Relaxed structures: Fm-3m NiSi2(111) on Fm-3m Co(111)

3 cells of NiSi2(111) on 7 of Co(111), with [1-21] along [2-31]; the film is strained by −0.5% and −0.5% in the plane and +0.5% along its normal. The learned potential PET-MAD placed the film on the substrate, for up to three pairs of terminations. DFT then relaxed up to 6 Å on each side of the interface, with the rest of the substrate held and the rest of the film rigid, and the same atoms of each slab alone.

The interface (42 Co, 12 Ni and 24 Si atoms), relaxed in r2SCAN+rVV10:
78
Lattice="-1.2382 6.4341 0 -4.953 -4.2894 0 0 0 35.84" pbc="T T F"
Co -4.953 -1.43 6.575
Co -2.477 -1.43 6.575
Co -3.715 0.715 6.575
Co -1.238 0.715 6.575
Co -4.953 2.86 6.575
Co -2.477 2.86 6.575
Co -1.238 5.004 6.575
Co -4.953 -2.86 8.597
Co -3.715 -0.715 8.597
Co -1.238 -0.715 8.597
Co -4.953 1.43 8.597
Co -2.477 1.43 8.597
Co -3.715 3.574 8.597
Co -1.238 3.575 8.597
Co -3.715 -2.145 10.619
Co -4.953 0 10.619
Co -2.477 0 10.619
Co 0 0 10.619
Co -3.715 2.145 10.619
Co -1.238 2.145 10.619
Co -2.477 4.289 10.619
Co -4.952 -1.426 12.627
Co -2.473 -1.431 12.626
Co -3.713 0.73 12.624
Co -1.25 0.71 12.625
Co -4.957 2.859 12.627
Co -2.465 2.853 12.623
Co -1.237 5.004 12.637
Co -4.985 -2.874 14.619
Co -3.711 -0.673 14.607
Co -3.684 3.555 14.607
Co -1.232 -0.717 14.668
Co -4.959 1.434 14.672
Co -2.474 1.434 14.695
Co -1.233 3.579 14.674
Co -3.707 -2.135 16.433
Co -4.949 -0.034 16.656
Co -2.477 -0.026 16.665
Co -6.148 2.168 16.671
Co -3.73 2.168 16.673
Co -1.206 2.16 16.692
Co -2.511 4.316 16.651
Si -2.502 1.393 18.52
Si -1.269 4.957 18.531
Si -3.758 -2.2 18.563
Ni -2.087 -0.766 19.298
Ni -4.582 2.092 19.303
Ni -0.856 2.826 19.323
Si -4.151 -0.046 20.029
Si -0.445 0.671 20.03
Si -2.927 3.528 20.028
Si -2.09 -0.764 21.577
Si -4.576 2.094 21.58
Si -0.857 2.821 21.589
Ni -4.156 -0.046 22.381
Ni -0.447 0.671 22.38
Ni -2.927 3.528 22.38
Si -3.75 -2.189 23.155
Si -2.511 1.385 23.155
Si -1.273 4.959 23.152
Si -4.162 -0.046 24.712
Si -0.447 0.669 24.712
Si -2.923 3.529 24.712
Ni -3.749 -2.189 25.472
Ni -2.511 1.385 25.472
Ni -1.273 4.96 25.472
Si -2.098 -0.76 26.276
Si -4.574 2.099 26.276
Si -0.859 2.814 26.276
Si -3.753 -2.188 27.837
Si -2.514 1.386 27.837
Si -1.276 4.961 27.837
Ni -2.102 -0.758 28.565
Ni -4.578 2.101 28.565
Ni -0.863 2.816 28.565
Si -4.165 -0.045 29.332
Si -0.45 0.67 29.332
Si -2.927 3.53 29.332

The strained slab of Fm-3m NiSi2(111) alone (12 Ni and 24 Si atoms), relaxed in r2SCAN+rVV10:
36
Lattice="-1.2382 6.4341 0 -4.953 -4.2894 0 0 0 24" pbc="T T F"
Si -3.743 -2.19 6.631
Si -2.505 1.385 6.63
Si -1.267 4.959 6.631
Ni -2.093 -0.76 7.364
Ni -4.569 2.1 7.364
Ni -0.855 2.815 7.364
Si -4.157 -0.045 8.075
Si -0.442 0.67 8.075
Si -2.919 3.53 8.075
Si -2.092 -0.76 9.643
Si -4.569 2.099 9.643
Si -0.854 2.814 9.643
Ni -4.159 -0.045 10.437
Ni -0.444 0.67 10.438
Ni -2.921 3.53 10.438
Si -3.747 -2.189 11.22
Si -2.509 1.385 11.22
Si -1.271 4.96 11.22
Si -4.155 -0.047 12.774
Si -0.44 0.668 12.774
Si -2.916 3.528 12.774
Ni -3.742 -2.191 13.534
Ni -2.504 1.384 13.534
Ni -1.266 4.958 13.534
Si -2.091 -0.761 14.338
Si -4.567 2.098 14.338
Si -0.852 2.813 14.338
Si -3.746 -2.19 15.899
Si -2.507 1.385 15.899
Si -1.269 4.96 15.899
Ni -2.095 -0.759 16.627
Ni -4.571 2.1 16.627
Ni -0.856 2.815 16.627
Si -4.158 -0.046 17.394
Si -0.443 0.669 17.394
Si -2.92 3.529 17.394
